Relaxed structures: BaHf3N4

In BaHf3N4, one Hf atom in 18 (site 2 of 2) was replaced by Ti, Zr or Bi. All runs used one cell of 48 atoms, in which the atoms and the lattice relaxed.

BaHf3N4 (P63/mmc), relaxed in r2SCAN:
{"group": "P6_3/mmc", "cell": {"a": 3.273, "c": 23.22}, "sites": [["Ba", "2c", "1/3", "2/3", 0.25], ["Hf", "2a", 0, 0, 0], ["Hf", "4f", "1/3", "2/3", 0.6143], ["N", "4e", 0, 0, 0.1603], ["N", "4f", "1/3", "2/3", 0.0552]]}

BaHf3N4 (P63/mmc), relaxed in PBEsol:
{"group": "P6_3/mmc", "cell": {"a": 3.252, "c": 22.975}, "sites": [["Ba", "2c", "1/3", "2/3", 0.25], ["Hf", "2a", 0, 0, 0], ["Hf", "4f", "1/3", "2/3", 0.6145], ["N", "4e", 0, 0, 0.1617], ["N", "4f", "1/3", "2/3", 0.0554]]}

BaHf3N4 (P63/mmc), relaxed in r2SCAN+SOC:
{"group": "P6_3/mmc", "cell": {"a": 3.271, "c": 23.218}, "sites": [["Ba", "2c", "1/3", "2/3", 0.25], ["Hf", "2a", 0, 0, 0], ["Hf", "4f", "1/3", "2/3", 0.6142], ["N", "4e", 0, 0, 0.1603], ["N", "4f", "1/3", "2/3", 0.0552]]}

BaHf3N4 (P63/mmc), relaxed in HSE06:
{"group": "P6_3/mmc", "cell": {"a": 3.27, "c": 23.125}, "sites": [["Ba", "2c", "1/3", "2/3", 0.25], ["Hf", "2a", 0, 0, 0], ["Hf", "4f", "1/3", "2/3", 0.6145], ["N", "4e", 0, 0, 0.1611], ["N", "4f", "1/3", "2/3", 0.0555]]}

Ti substituting for Hf (site 2 of 2) in BaHf3N4 (P63/mmc), 1 in 18, relaxed in r2SCAN:
{"group": "P31m", "cell": {"a": 5.655, "c": 23.169}, "sites": [["Ba", "1a", 0, 0, 0.2505], ["Ba", "2b", "1/3", "2/3", 0.2508], ["Ba", "3c", 0, 0.3322, 0.7478], ["Hf", "1a", 0, 0, 0.8848], ["Hf", "2b", "1/3", "2/3", 0.6142], ["Hf", "2b", "1/3", "2/3", 0.8847], ["Hf", "3c", 0, 0.3329, 0.3866], ["Hf", "3c", 0, 0.3335, 0.1142], ["Hf", "3c", 0, 0.6665, 0.9995], ["Hf", "3c", 0, 0.6698, 0.5016], ["N", "1a", 0, 0, 0.0549], ["N", "1a", 0, 0, 0.4459], ["N", "2b", "1/3", "2/3", 0.055], ["N", "2b", "1/3", "2/3", 0.4461], ["N", "3c", 0, 0.3332, 0.5559], ["N", "3c", 0, 0.3334, 0.9441], ["N", "3c", 0, 0.6665, 0.3404], ["N", "3c", 0, 0.6667, 0.1604], ["N", "3c", 0, 0.6668, 0.8387], ["N", "3c", 0, 0.6746, 0.6596], ["Ti", "1a", 0, 0, 0.6157]]}

Ti substituting for Hf (site 2 of 2) in BaHf3N4 (P63/mmc), 1 in 18, relaxed in PBEsol:
{"group": "P31m", "cell": {"a": 5.618, "c": 22.928}, "sites": [["Ba", "1a", 0, 0, 0.2504], ["Ba", "2b", "1/3", "2/3", 0.2507], ["Ba", "3c", 0, 0.3327, 0.7481], ["Hf", "1a", 0, 0, 0.8845], ["Hf", "2b", "1/3", "2/3", 0.6141], ["Hf", "2b", "1/3", "2/3", 0.8845], ["Hf", "3c", 0, 0.3326, 0.3864], ["Hf", "3c", 0, 0.3334, 0.1145], ["Hf", "3c", 0, 0.6666, 0.9996], ["Hf", "3c", 0, 0.6702, 0.5015], ["N", "1a", 0, 0, 0.0553], ["N", "1a", 0, 0, 0.4454], ["N", "2b", "1/3", "2/3", 0.0553], ["N", "2b", "1/3", "2/3", 0.4459], ["N", "3c", 0, 0.3316, 0.5564], ["N", "3c", 0, 0.3334, 0.9438], ["N", "3c", 0, 0.6664, 0.339], ["N", "3c", 0, 0.6667, 0.1618], ["N", "3c", 0, 0.6669, 0.8373], ["N", "3c", 0, 0.6769, 0.6605], ["Ti", "1a", 0, 0, 0.6164]]}

Ti substituting for Hf (site 2 of 2) in BaHf3N4 (P63/mmc), 1 in 18, relaxed in r2SCAN+SOC:
{"group": "P31m", "cell": {"a": 5.653, "c": 23.158}, "sites": [["Ba", "1a", 0, 0, 0.2505], ["Ba", "2b", "1/3", "2/3", 0.2507], ["Ba", "3c", 0, 0.3321, 0.7478], ["Hf", "1a", 0, 0, 0.8849], ["Hf", "2b", "1/3", "2/3", 0.6143], ["Hf", "2b", "1/3", "2/3", 0.8848], ["Hf", "3c", 0, 0.3331, 0.3867], ["Hf", "3c", 0, 0.3335, 0.1142], ["Hf", "3c", 0, 0.6665, 0.9995], ["Hf", "3c", 0, 0.6696, 0.5016], ["N", "1a", 0, 0, 0.0549], ["N", "1a", 0, 0, 0.4459], ["N", "2b", "1/3", "2/3", 0.055], ["N", "2b", "1/3", "2/3", 0.4461], ["N", "3c", 0, 0.3333, 0.5559], ["N", "3c", 0, 0.3334, 0.9441], ["N", "3c", 0, 0.6665, 0.3404], ["N", "3c", 0, 0.6667, 0.1604], ["N", "3c", 0, 0.6667, 0.8387], ["N", "3c", 0, 0.6741, 0.6596], ["Ti", "1a", 0, 0, 0.6154]]}

Ti substituting for Hf (site 2 of 2) in BaHf3N4 (P63/mmc), 1 in 18, relaxed in HSE06:
{"group": "P31m", "cell": {"a": 5.647, "c": 23.071}, "sites": [["Ba", "1a", 0, 0, 0.7498], ["Ba", "2b", "1/3", "2/3", 0.7489], ["Ba", "3c", 0, 0.6664, 0.2519], ["Hf", "1a", 0, 0, 0.1153], ["Hf", "2b", "1/3", "2/3", 0.1155], ["Hf", "2b", "1/3", "2/3", 0.3868], ["Hf", "3c", 0, 0.3272, 0.4985], ["Hf", "3c", 0, 0.3342, 0.0004], ["Hf", "3c", 0, 0.666, 0.8854], ["Hf", "3c", 0, 0.6688, 0.6136], ["N", "1a", 0, 0, 0.5555], ["N", "1a", 0, 0, 0.9448], ["N", "2b", "1/3", "2/3", 0.5541], ["N", "2b", "1/3", "2/3", 0.9445], ["N", "3c", 0, 0.3192, 0.3401], ["N", "3c", 0, 0.3331, 0.162], ["N", "3c", 0, 0.3331, 0.8386], ["N", "3c", 0, 0.3337, 0.6606], ["N", "3c", 0, 0.6665, 0.0562], ["N", "3c", 0, 0.6693, 0.4437], ["Ti", "1a", 0, 0, 0.3814]]}

Zr substituting for Hf (site 2 of 2) in BaHf3N4 (P63/mmc), 1 in 18, relaxed in r2SCAN:
{"group": "P31m", "cell": {"a": 5.674, "c": 23.22}, "sites": [["Ba", "1a", 0, 0, 0.2504], ["Ba", "2b", "1/3", "2/3", 0.2499], ["Ba", "3c", 0, 0.332, 0.7497], ["Hf", "1a", 0, 0, 0.8858], ["Hf", "2b", "1/3", "2/3", 0.6151], ["Hf", "2b", "1/3", "2/3", 0.8857], ["Hf", "3c", 0, 0.3332, 0.1142], ["Hf", "3c", 0, 0.3352, 0.3857], ["Hf", "3c", 0, 0.6641, 0.5002], ["Hf", "3c", 0, 0.6668, 0], ["N", "1a", 0, 0, 0.0552], ["N", "1a", 0, 0, 0.4453], ["N", "2b", "1/3", "2/3", 0.0551], ["N", "2b", "1/3", "2/3", 0.4444], ["N", "3c", 0, 0.3334, 0.9448], ["N", "3c", 0, 0.3392, 0.5547], ["N", "3c", 0, 0.6613, 0.6612], ["N", "3c", 0, 0.6665, 0.8398], ["N", "3c", 0, 0.6666, 0.1602], ["N", "3c", 0, 0.667, 0.3397], ["Zr", "1a", 0, 0, 0.6126]]}

Zr substituting for Hf (site 2 of 2) in BaHf3N4 (P63/mmc), 1 in 18, relaxed in PBEsol:
{"group": "P31m", "cell": {"a": 5.637, "c": 22.977}, "sites": [["Ba", "1a", 0, 0, 0.7497], ["Ba", "2b", "1/3", "2/3", 0.7501], ["Ba", "3c", 0, 0.6678, 0.2502], ["Hf", "1a", 0, 0, 0.1144], ["Hf", "2b", "1/3", "2/3", 0.1145], ["Hf", "2b", "1/3", "2/3", 0.3849], ["Hf", "3c", 0, 0.3332, 0], ["Hf", "3c", 0, 0.3352, 0.4999], ["Hf", "3c", 0, 0.6653, 0.6146], ["Hf", "3c", 0, 0.6668, 0.8855], ["N", "1a", 0, 0, 0.5551], ["N", "1a", 0, 0, 0.9446], ["N", "2b", "1/3", "2/3", 0.5558], ["N", "2b", "1/3", "2/3", 0.9446], ["N", "3c", 0, 0.333, 0.6617], ["N", "3c", 0, 0.3334, 0.8384], ["N", "3c", 0, 0.3335, 0.1615], ["N", "3c", 0, 0.3376, 0.3377], ["N", "3c", 0, 0.6621, 0.445], ["N", "3c", 0, 0.6666, 0.0554], ["Zr", "1a", 0, 0, 0.3867]]}

Zr substituting for Hf (site 2 of 2) in BaHf3N4 (P63/mmc), 1 in 18, relaxed in r2SCAN+SOC:
{"group": "P31m", "cell": {"a": 5.671, "c": 23.209}, "sites": [["Ba", "1a", 0, 0, 0.7496], ["Ba", "2b", "1/3", "2/3", 0.7501], ["Ba", "3c", 0, 0.668, 0.2503], ["Hf", "1a", 0, 0, 0.1141], ["Hf", "2b", "1/3", "2/3", 0.1143], ["Hf", "2b", "1/3", "2/3", 0.3849], ["Hf", "3c", 0, 0.3333, 0], ["Hf", "3c", 0, 0.3359, 0.4998], ["Hf", "3c", 0, 0.6648, 0.6143], ["Hf", "3c", 0, 0.6668, 0.8858], ["N", "1a", 0, 0, 0.5547], ["N", "1a", 0, 0, 0.9448], ["N", "2b", "1/3", "2/3", 0.5556], ["N", "2b", "1/3", "2/3", 0.9449], ["N", "3c", 0, 0.3329, 0.6603], ["N", "3c", 0, 0.3334, 0.8398], ["N", "3c", 0, 0.3335, 0.1602], ["N", "3c", 0, 0.3388, 0.3388], ["N", "3c", 0, 0.6607, 0.4453], ["N", "3c", 0, 0.6666, 0.0552], ["Zr", "1a", 0, 0, 0.3875]]}

Zr substituting for Hf (site 2 of 2) in BaHf3N4 (P63/mmc), 1 in 18, relaxed in HSE06:
{"group": "P31m", "cell": {"a": 5.667, "c": 23.115}, "sites": [["Ba", "1a", 0, 0, 0.2507], ["Ba", "2b", "1/3", "2/3", 0.2499], ["Ba", "3c", 0, 0.3318, 0.7495], ["Hf", "1a", 0, 0, 0.8854], ["Hf", "2b", "1/3", "2/3", 0.6154], ["Hf", "2b", "1/3", "2/3", 0.8854], ["Hf", "3c", 0, 0.3329, 0.1145], ["Hf", "3c", 0, 0.3359, 0.3855], ["Hf", "3c", 0, 0.6631, 0.5003], ["Hf", "3c", 0, 0.6672, 0.9999], ["N", "1a", 0, 0, 0.0555], ["N", "1a", 0, 0, 0.4452], ["N", "2b", "1/3", "2/3", 0.0554], ["N", "2b", "1/3", "2/3", 0.444], ["N", "3c", 0, 0.3334, 0.9445], ["N", "3c", 0, 0.339, 0.5552], ["N", "3c", 0, 0.6623, 0.6619], ["N", "3c", 0, 0.6665, 0.8389], ["N", "3c", 0, 0.6665, 0.161], ["N", "3c", 0, 0.6671, 0.3389], ["Zr", "1a", 0, 0, 0.6126]]}

Bi substituting for Hf (site 2 of 2) in BaHf3N4 (P63/mmc), 1 in 18, relaxed in r2SCAN:
{"group": "P31m", "cell": {"a": 5.704, "c": 23.344}, "sites": [["Ba", "1a", 0, 0, 0.2491], ["Ba", "2b", "1/3", "2/3", 0.2493], ["Ba", "3c", 0, 0.3342, 0.7541], ["Bi", "1a", 0, 0, 0.6253], ["Hf", "1a", 0, 0, 0.8883], ["Hf", "2b", "1/3", "2/3", 0.6135], ["Hf", "2b", "1/3", "2/3", 0.8878], ["Hf", "3c", 0, 0.3336, 0.3835], ["Hf", "3c", 0, 0.334, 0.1144], ["Hf", "3c", 0, 0.6656, 0.0013], ["Hf", "3c", 0, 0.67, 0.4965], ["N", "1a", 0, 0, 0.0557], ["N", "1a", 0, 0, 0.4415], ["N", "2b", "1/3", "2/3", 0.056], ["N", "2b", "1/3", "2/3", 0.442], ["N", "3c", 0, 0.3336, 0.9466], ["N", "3c", 0, 0.3453, 0.549], ["N", "3c", 0, 0.6226, 0.6625], ["N", "3c", 0, 0.666, 0.8423], ["N", "3c", 0, 0.6667, 0.1602], ["N", "3c", 0, 0.667, 0.3372]]}

Bi substituting for Hf (site 2 of 2) in BaHf3N4 (P63/mmc), 1 in 18, relaxed in PBEsol:
{"group": "P31m", "cell": {"a": 5.667, "c": 23.085}, "sites": [["Ba", "1a", 0, 0, 0.751], ["Ba", "2b", "1/3", "2/3", 0.7509], ["Ba", "3c", 0, 0.6657, 0.2456], ["Bi", "1a", 0, 0, 0.3755], ["Hf", "1a", 0, 0, 0.1121], ["Hf", "2b", "1/3", "2/3", 0.1125], ["Hf", "2b", "1/3", "2/3", 0.3861], ["Hf", "3c", 0, 0.33, 0.5034], ["Hf", "3c", 0, 0.3341, 0.9989], ["Hf", "3c", 0, 0.6662, 0.8855], ["Hf", "3c", 0, 0.6665, 0.6166], ["N", "1a", 0, 0, 0.5587], ["N", "1a", 0, 0, 0.9441], ["N", "2b", "1/3", "2/3", 0.5582], ["N", "2b", "1/3", "2/3", 0.944], ["N", "3c", 0, 0.3331, 0.6639], ["N", "3c", 0, 0.3334, 0.8386], ["N", "3c", 0, 0.3342, 0.1594], ["N", "3c", 0, 0.3759, 0.3358], ["N", "3c", 0, 0.6567, 0.4501], ["N", "3c", 0, 0.6666, 0.0539]]}

Bi substituting for Hf (site 2 of 2) in BaHf3N4 (P63/mmc), 1 in 18, relaxed in r2SCAN+SOC:
{"group": "P31m", "cell": {"a": 5.71, "c": 23.451}, "sites": [["Ba", "1a", 0, 0, 0.2488], ["Ba", "2b", "1/3", "2/3", 0.249], ["Ba", "3c", 0, 0.331, 0.7551], ["Bi", "1a", 0, 0, 0.6386], ["Hf", "1a", 0, 0, 0.89], ["Hf", "2b", "1/3", "2/3", 0.6139], ["Hf", "2b", "1/3", "2/3", 0.8886], ["Hf", "3c", 0, 0.3342, 0.1144], ["Hf", "3c", 0, 0.3344, 0.3819], ["Hf", "3c", 0, 0.6652, 0.0019], ["Hf", "3c", 0, 0.6712, 0.4961], ["N", "1a", 0, 0, 0.0559], ["N", "1a", 0, 0, 0.4407], ["N", "2b", "1/3", "2/3", 0.0564], ["N", "2b", "1/3", "2/3", 0.4404], ["N", "3c", 0, 0.3344, 0.9475], ["N", "3c", 0, 0.35, 0.5441], ["N", "3c", 0, 0.5906, 0.662], ["N", "3c", 0, 0.6668, 0.1597], ["N", "3c", 0, 0.6671, 0.3364], ["N", "3c", 0, 0.6671, 0.8441]]}

Bi substituting for Hf (site 2 of 2) in BaHf3N4 (P63/mmc), 1 in 18, relaxed in HSE06:
{"group": "P31m", "cell": {"a": 5.697, "c": 23.233}, "sites": [["Ba", "1a", 0, 0, 0.2489], ["Ba", "2b", "1/3", "2/3", 0.2494], ["Ba", "3c", 0, 0.334, 0.7543], ["Bi", "1a", 0, 0, 0.6247], ["Hf", "1a", 0, 0, 0.8884], ["Hf", "2b", "1/3", "2/3", 0.6138], ["Hf", "2b", "1/3", "2/3", 0.8873], ["Hf", "3c", 0, 0.3334, 0.3833], ["Hf", "3c", 0, 0.335, 0.1146], ["Hf", "3c", 0, 0.664, 0.0013], ["Hf", "3c", 0, 0.6701, 0.4965], ["N", "1a", 0, 0, 0.0557], ["N", "1a", 0, 0, 0.4413], ["N", "2b", "1/3", "2/3", 0.0565], ["N", "2b", "1/3", "2/3", 0.4418], ["N", "3c", 0, 0.3341, 0.9462], ["N", "3c", 0, 0.3455, 0.5496], ["N", "3c", 0, 0.6261, 0.6632], ["N", "3c", 0, 0.6657, 0.8413], ["N", "3c", 0, 0.6668, 0.1611], ["N", "3c", 0, 0.667, 0.3364]]}
